Relaxed structures: Ir(111) on CaO(001) (rock salt structure)

The metal film is strained to fit the substrate, and the learned potential PET-MAD placed it. DFT then relaxed the substrate's upper half and the film's two nearest planes, with the rest of the film rigid.

The substrate's slab alone (20 Ca and 20 O atoms), relaxed in r2SCAN+rVV10:
40
Lattice="3.3798 3.3798 0 -6.7596 10.1394 0 0 0 27.7764" pbc="T T F"
O 0 -0.001 5.522
Ca 1.69 1.689 5.5
O 0 3.379 5.522
Ca -1.69 5.069 5.5
Ca 1.69 5.069 5.5
O -3.38 6.759 5.522
O 0 6.759 5.522
Ca -5.07 8.449 5.5
Ca -1.69 8.449 5.5
O -3.38 10.139 5.522
Ca 0 0 7.859
O 1.69 1.69 7.859
Ca 0 3.38 7.859
O -1.69 5.07 7.859
O 1.69 5.07 7.859
Ca -3.38 6.76 7.859
Ca 0 6.76 7.859
O -5.07 8.45 7.859
O -1.69 8.45 7.859
Ca -3.38 10.139 7.859
O 0 0 10.268
Ca 1.69 1.69 10.256
O 0 3.38 10.268
Ca -1.69 5.07 10.256
Ca 1.69 5.07 10.256
O -3.38 6.759 10.268
O 0 6.759 10.268
Ca -5.07 8.449 10.256
Ca -1.69 8.449 10.256
O -3.38 10.139 10.268
Ca 0 0 12.62
O 1.69 1.69 12.596
Ca 0 3.38 12.62
O -1.69 5.069 12.596
O 1.69 5.069 12.596
Ca -3.38 6.759 12.62
Ca 0 6.759 12.62
O -5.07 8.449 12.596
O -1.69 8.449 12.596
Ca -3.38 10.139 12.62

The strained film alone (36 Ir atoms), relaxed in r2SCAN+rVV10:
36
Lattice="3.3798 3.3798 0 -6.7596 10.1394 0 0 0 27.7764" pbc="T T F"
Ir 0.802 1.581 14.84
Ir -1.075 3.458 14.84
Ir 1.554 4.209 14.84
Ir -2.953 5.336 14.84
Ir -0.324 6.087 14.84
Ir -2.202 7.965 14.84
Ir -4.079 9.842 14.84
Ir -1.451 10.593 14.84
Ir -3.328 12.471 14.84
Ir -0.713 1.944 17.019
Ir 1.916 2.695 17.019
Ir 0.038 4.573 17.019
Ir -1.839 6.45 17.019
Ir 0.789 7.201 17.019
Ir -3.717 8.328 17.019
Ir -1.088 9.079 17.019
Ir -5.595 10.206 17.019
Ir -2.966 10.957 17.019
Ir 0.399 3.057 19.197
Ir 3.027 3.808 19.197
Ir -1.479 4.934 19.197
Ir 1.15 5.685 19.197
Ir -3.357 6.812 19.197
Ir -0.728 7.563 19.197
Ir -5.234 8.69 19.197
Ir -2.606 9.441 19.197
Ir -4.483 11.318 19.197
Ir 0.774 1.555 21.411
Ir -1.104 3.432 21.411
Ir 1.525 4.183 21.411
Ir -2.981 5.31 21.411
Ir -0.353 6.061 21.411
Ir -2.23 7.939 21.411
Ir -4.108 9.816 21.411
Ir -1.479 10.567 21.411
Ir -3.357 12.445 21.411
